Relaxed structures from a DFT study of TiCl4 adsorbed on bare Ta(110)

They can include metastable forms and reference structures, such as a clean host or a free molecule. Learned potentials proposed many of the starting structures, and made any amorphous part.

A slab (Cl4Ta64Ti), relaxed in r2SCAN+rVV10 with the first 32 atoms held:
69
Lattice="11.4097 0 0 -3.8032 10.7572 0 0 0 28" pbc="T T F"
Ta 0.951 1.345 5
Ta 3.803 1.345 5
Ta 6.656 1.345 5
Ta 9.508 1.345 5
Ta 0 4.034 5
Ta 2.852 4.034 5
Ta 5.705 4.034 5
Ta 8.557 4.034 5
Ta -0.951 6.723 5
Ta 1.902 6.723 5
Ta 4.754 6.723 5
Ta 7.606 6.723 5
Ta -1.902 9.412 5
Ta 0.951 9.412 5
Ta 3.803 9.412 5
Ta 6.656 9.412 5
Ta 0 0 7.329
Ta 2.852 0 7.329
Ta 5.705 0 7.329
Ta 8.557 0 7.329
Ta -0.951 2.689 7.329
Ta 1.902 2.689 7.329
Ta 4.754 2.689 7.329
Ta 7.606 2.689 7.329
Ta -1.902 5.379 7.329
Ta 0.951 5.379 7.329
Ta 3.803 5.379 7.329
Ta 6.656 5.379 7.329
Ta -2.852 8.068 7.329
Ta 0 8.068 7.329
Ta 2.852 8.068 7.329
Ta 5.705 8.068 7.329
Ta 3.814 1.342 9.63
Ta 9.496 1.34 9.611
Ta 6.638 1.354 9.642
Ta 2.855 4.031 9.643
Ta -0.953 6.726 9.644
Ta 1.909 6.725 9.605
Ta 4.752 6.709 9.628
Ta 7.598 6.738 9.639
Ta 0.959 9.41 9.634
Ta 3.789 9.409 9.644
Ta 0.962 1.355 9.696
Ta 0.001 4.03 9.666
Ta 5.709 4.04 9.653
Ta 8.547 4.037 9.665
Ta -1.895 9.415 9.651
Ta 6.664 9.419 9.677
Ta 4.715 2.705 11.84
Ta -2.798 8.03 11.849
Ta 5.71 0.004 11.881
Ta 10.434 2.67 11.882
Ta 1.019 5.44 11.926
Ta 3.776 5.386 11.889
Ta 9.464 5.433 11.895
Ta 6.626 5.463 11.899
Ta 2.834 8.033 11.881
Ta 5.702 8.025 11.908
Ta 0.033 8.066 11.874
Ta -0.854 10.711 11.912
Ta 4.675 10.74 11.85
Ta 0.001 0.047 12.024
Ta 1.982 2.71 11.996
Ta 7.543 2.713 12.051
Cl -0.355 4.291 13.742
Cl 1.654 0.966 13.853
Ti 9.186 1.382 13.938
Cl 6.122 9.804 13.917
Cl 7.659 2.98 14.639

A slab (Cl4Ta64Ti), relaxed in rev-vdW-DF2 with the first 32 atoms held:
69
Lattice="11.4314 0 0 -3.8105 10.7776 0 0 0 28.0532" pbc="T T F"
Ta 0.953 1.348 5.01
Ta 3.81 1.348 5.01
Ta 6.669 1.348 5.01
Ta 9.526 1.348 5.01
Ta 0 4.042 5.01
Ta 2.857 4.042 5.01
Ta 5.716 4.042 5.01
Ta 8.573 4.042 5.01
Ta -0.953 6.736 5.01
Ta 1.906 6.736 5.01
Ta 4.763 6.736 5.01
Ta 7.621 6.736 5.01
Ta -1.906 9.43 5.01
Ta 0.953 9.43 5.01
Ta 3.81 9.43 5.01
Ta 6.669 9.43 5.01
Ta 0 0 7.343
Ta 2.857 0 7.343
Ta 5.716 0 7.343
Ta 8.573 0 7.343
Ta -0.953 2.694 7.343
Ta 1.906 2.694 7.343
Ta 4.763 2.694 7.343
Ta 7.621 2.694 7.343
Ta -1.906 5.389 7.343
Ta 0.953 5.389 7.343
Ta 3.81 5.389 7.343
Ta 6.669 5.389 7.343
Ta -2.857 8.083 7.343
Ta 0 8.083 7.343
Ta 2.857 8.083 7.343
Ta 5.716 8.083 7.343
Ta 6.676 1.354 9.644
Ta 5.716 4.042 9.62
Ta 8.569 4.032 9.644
Ta 2.862 4.051 9.644
Ta 4.756 6.729 9.644
Ta 3.806 1.341 9.675
Ta 9.529 1.345 9.671
Ta 0.941 1.359 9.688
Ta 0 4.042 9.663
Ta -0.941 6.725 9.688
Ta 1.902 6.738 9.671
Ta 7.625 6.743 9.675
Ta -1.905 9.431 9.667
Ta 0.967 9.424 9.688
Ta 3.81 9.431 9.664
Ta 6.654 9.437 9.688
Ta 5.767 0.021 11.924
Ta 8.503 0.041 11.905
Ta 2.901 0.061 11.93
Ta 4.786 2.727 11.878
Ta 7.602 2.708 11.909
Ta 10.417 2.747 11.905
Ta 1.908 2.75 11.924
Ta 1.014 5.336 11.905
Ta 9.524 5.333 11.924
Ta 3.83 5.375 11.909
Ta 6.645 5.357 11.878
Ta 2.928 8.043 11.905
Ta 8.53 8.023 11.93
Ta 5.664 8.062 11.924
Ta 11.365 0.047 11.997
Ta 0.066 8.036 11.997
Ti -1.906 9.431 13.93
Cl 1.418 1.079 13.957
Cl -1.419 7.006 13.956
Cl 7.077 9.081 13.956
Cl 0.543 9.78 13.957

A slab (Cl4Ta64Ti), relaxed in vdW-DF2 with the first 32 atoms held:
69
Lattice="11.7143 0 0 -3.9048 11.0444 0 0 0 28.7476" pbc="T T F"
Ta 0.976 1.381 5.134
Ta 3.905 1.381 5.134
Ta 6.834 1.381 5.134
Ta 9.762 1.381 5.134
Ta 0 4.142 5.134
Ta 2.928 4.142 5.134
Ta 5.857 4.142 5.134
Ta 8.786 4.142 5.134
Ta -0.976 6.902 5.134
Ta 1.953 6.902 5.134
Ta 4.881 6.902 5.134
Ta 7.809 6.902 5.134
Ta -1.953 9.663 5.134
Ta 0.976 9.663 5.134
Ta 3.905 9.663 5.134
Ta 6.834 9.663 5.134
Ta 0 0 7.525
Ta 2.928 0 7.525
Ta 5.857 0 7.525
Ta 8.786 0 7.525
Ta -0.976 2.761 7.525
Ta 1.953 2.761 7.525
Ta 4.881 2.761 7.525
Ta 7.809 2.761 7.525
Ta -1.953 5.523 7.525
Ta 0.976 5.523 7.525
Ta 3.905 5.523 7.525
Ta 6.834 5.523 7.525
Ta -2.928 8.283 7.525
Ta 0 8.283 7.525
Ta 2.928 8.283 7.525
Ta 5.857 8.283 7.525
Ta 0.965 1.392 9.937
Ta 3.897 1.371 9.911
Ta 6.838 1.387 9.884
Ta 9.764 1.379 9.907
Ta 0 4.142 9.898
Ta 2.933 4.149 9.883
Ta 5.857 4.142 9.857
Ta 8.781 4.135 9.883
Ta -0.965 6.892 9.937
Ta 1.95 6.904 9.907
Ta 4.876 6.896 9.883
Ta 7.817 6.913 9.911
Ta -1.952 9.664 9.906
Ta 0.99 9.656 9.937
Ta 3.905 9.664 9.899
Ta 6.819 9.671 9.937
Ta 5.912 0.028 12.217
Ta 8.707 0.042 12.187
Ta 2.965 0.052 12.213
Ta 1.96 2.822 12.217
Ta 4.902 2.792 12.16
Ta 7.789 2.776 12.196
Ta 10.672 2.821 12.187
Ta 1.042 5.463 12.187
Ta 3.925 5.508 12.196
Ta 6.812 5.492 12.16
Ta 9.754 5.462 12.217
Ta 3.007 8.241 12.187
Ta 8.749 8.232 12.213
Ta 5.802 8.255 12.217
Ta 11.626 0.063 12.274
Ta 0.088 8.221 12.274
Ti -1.953 9.664 14.301
Cl 1.46 1.098 14.406
Cl -1.461 7.186 14.406
Cl 7.261 9.301 14.406
Cl 0.547 10.027 14.406
